Relaxed point defects in Ga2SeS (R3m)

Each is one defect in a periodic cell, named by the atoms that it adds and removes. Nearby atoms may have rearranged, and its site needn't be the most stable one. Unless it was free, the lattice is the bulk crystal's, which may come from another functional.

One interstitial H atom (Ga24HS12Se12, charge +1), loosely relaxed in r2SCAN+rVV10:
49
Lattice="-7.3383 2.1184 -7.9038 -1.8346 -7.4143 -7.9038 -9.1728 1.0592 7.9038" pbc="T T T"
Ga -9.197 -5.34 -13.304
Se -7.331 -4.259 -12.195
Se -11.014 -4.257 -12.137
S -3.696 -6.378 -8.937
S -12.826 -3.197 -8.946
S -9.167 -3.204 -8.945
S -5.493 -3.189 -8.921
S -7.357 -0.043 -8.935
Ga -10.981 -4.262 -7.9
Ga -7.331 -4.253 -7.896
Ga -3.668 -4.259 -7.877
Ga -12.844 -1.083 -7.878
Ga -9.191 -1.113 -7.883
Ga -5.502 -1.079 -7.874
Ga -14.491 -4.358 -7.826
Ga -7.533 1.982 -7.821
Ga -11.001 -4.255 -5.465
Ga -7.326 -4.257 -5.466
Ga -14.641 -4.277 -5.403
Ga -3.659 -4.266 -5.444
Ga -12.84 -1.086 -5.445
Ga -9.169 -1.086 -5.445
Ga -5.498 -1.078 -5.441
Se -7.339 -6.372 -4.262
Se -9.164 -3.213 -4.26
Se -5.495 -3.201 -4.263
Se -11.003 -0.026 -4.256
Se -12.819 -3.197 -4.239
Se -1.834 -3.199 -4.239
Se -14.659 -0.011 -4.242
Se -7.336 -0.041 -4.234
Se -3.662 -0.035 -4.23
H -9.175 -5.333 -2.116
S -11.014 -2.124 -1.039
S -7.328 -2.121 -1.044
S -3.679 -2.145 -1.01
S -12.837 1.031 -1.04
S -9.173 1.04 -1.03
S -5.505 1.051 -1.04
S -9.182 -5.326 -0.749
Ga -10.998 -0.013 0.015
Ga -7.325 0.003 0.004
Ga -3.702 -0.023 0.021
Ga -9.165 -2.989 0.068
Ga -7.327 -0.025 2.438
Ga -9.163 -3.171 2.493
Ga -11.014 -0.03 2.458
Ga -3.662 -0.027 2.458
Se -9.162 1.037 3.63

One interstitial H atom (Ga24HS12Se12, charge -1), loosely relaxed in r2SCAN+rVV10:
49
Lattice="-7.3383 2.1184 -7.9038 -1.8346 -7.4143 -7.9038 -9.1728 1.0592 7.9038" pbc="T T T"
Ga -9.095 -5.25 -13.29
Se -11 -4.219 -12.156
Se -7.262 -4.199 -12.094
S -3.681 -6.293 -8.959
S -7.305 -0.026 -8.958
S -12.841 -3.175 -8.914
S -9.179 -3.175 -8.938
S -5.501 -3.165 -8.893
Ga -14.719 -4.196 -7.894
Ga -10.983 -4.218 -7.899
Ga -7.367 -4.247 -7.91
Ga -9.169 -0.954 -7.876
Ga -5.498 -1.045 -7.883
Ga -7.634 1.955 -7.734
H -9.101 1.117 -7.085
Ga -14.656 -4.22 -5.459
Ga -10.969 -4.226 -5.467
Ga -7.332 -4.233 -5.473
Ga -3.647 -4.232 -5.455
Ga -9.14 -1.058 -5.474
Ga -12.819 -1.045 -5.472
Ga -5.492 -1.048 -5.454
Se -12.805 -3.164 -4.278
Se -5.489 -3.173 -4.274
Se -1.813 -3.167 -4.26
Se -14.648 0.021 -4.272
Se -10.979 0.013 -4.292
Se -3.651 0.009 -4.261
Se -7.323 -6.328 -4.241
Se -9.149 -3.18 -4.248
Se -7.317 -0.001 -4.248
S -3.699 -2.124 -1.053
S -9.203 -5.312 -0.986
S -10.989 -2.106 -0.993
S -7.342 -2.106 -1.005
S -12.828 1.075 -0.993
S -9.175 1.064 -1.006
S -5.513 1.07 -1.04
Ga -12.832 -3.165 0.021
Ga -9.159 -3.233 0.011
Ga -5.507 -3.175 0.004
Ga -10.997 0.01 0.03
Ga -7.311 0.023 0.009
Ga -3.589 -0.029 0.022
Ga -9.146 -3.175 2.447
Ga -7.299 0.024 2.443
Ga -3.65 0.019 2.422
Ga -10.986 0.01 2.454
Se -9.148 1.069 3.638

One interstitial H atom (Ga24HS12Se12, atomic moments summing to 0.7 μB), relaxed in r2SCAN+rVV10:
49
Lattice="-7.3383 2.1184 -7.9038 -1.8346 -7.4143 -7.9038 -9.1728 1.0592 7.9038" pbc="T T T"
Ga -9.144 -5.279 -13.264
Se -11 -4.211 -12.151
Se -7.289 -4.209 -12.14
S -3.685 -6.316 -8.959
S -7.308 -0.019 -8.967
S -12.863 -3.169 -8.934
S -9.181 -3.161 -8.903
S -5.492 -3.165 -8.924
Ga -14.701 -4.224 -7.893
Ga -11.017 -4.225 -7.903
Ga -7.337 -4.231 -7.905
Ga -9.162 -0.965 -7.903
Ga -7.577 1.985 -7.795
H -9.01 1.105 -6.906
Ga -14.646 -4.226 -5.456
Ga -10.991 -4.235 -5.466
Ga -7.32 -4.23 -5.468
Ga -3.642 -4.216 -5.457
Ga -12.832 -1.054 -5.471
Ga -5.468 -1.059 -5.459
Ga -9.152 -1.011 -5.458
Se -7.314 -6.34 -4.271
Se -12.811 -3.164 -4.267
Se -9.157 -3.167 -4.287
Se -5.486 -3.174 -4.267
Se -1.81 -3.159 -4.259
Se -14.648 0.02 -4.263
Se -10.998 0.006 -4.273
Se -7.305 -0.011 -4.252
Se -3.645 0.012 -4.26
S -11.005 -2.103 -1.015
S -7.35 -2.124 -1.026
S -3.684 -2.112 -1.05
S -12.831 1.065 -1.014
S -9.168 1.071 -1.026
S -5.512 1.07 -1.016
S -9.232 -5.318 -0.936
Ga -12.834 -3.163 0.013
Ga -9.18 -3.193 0.014
Ga -5.508 -3.175 -0.002
Ga -14.662 0.004 0.01
Ga -10.993 0.012 0.014
Ga -7.334 0.001 0.004
Ga -3.619 -0.013 0
Ga -10.979 0.018 2.45
Ga -7.312 0.015 2.441
Ga -3.626 -0.003 2.437
Ga -9.146 -3.155 2.451
Se -9.143 1.07 3.646
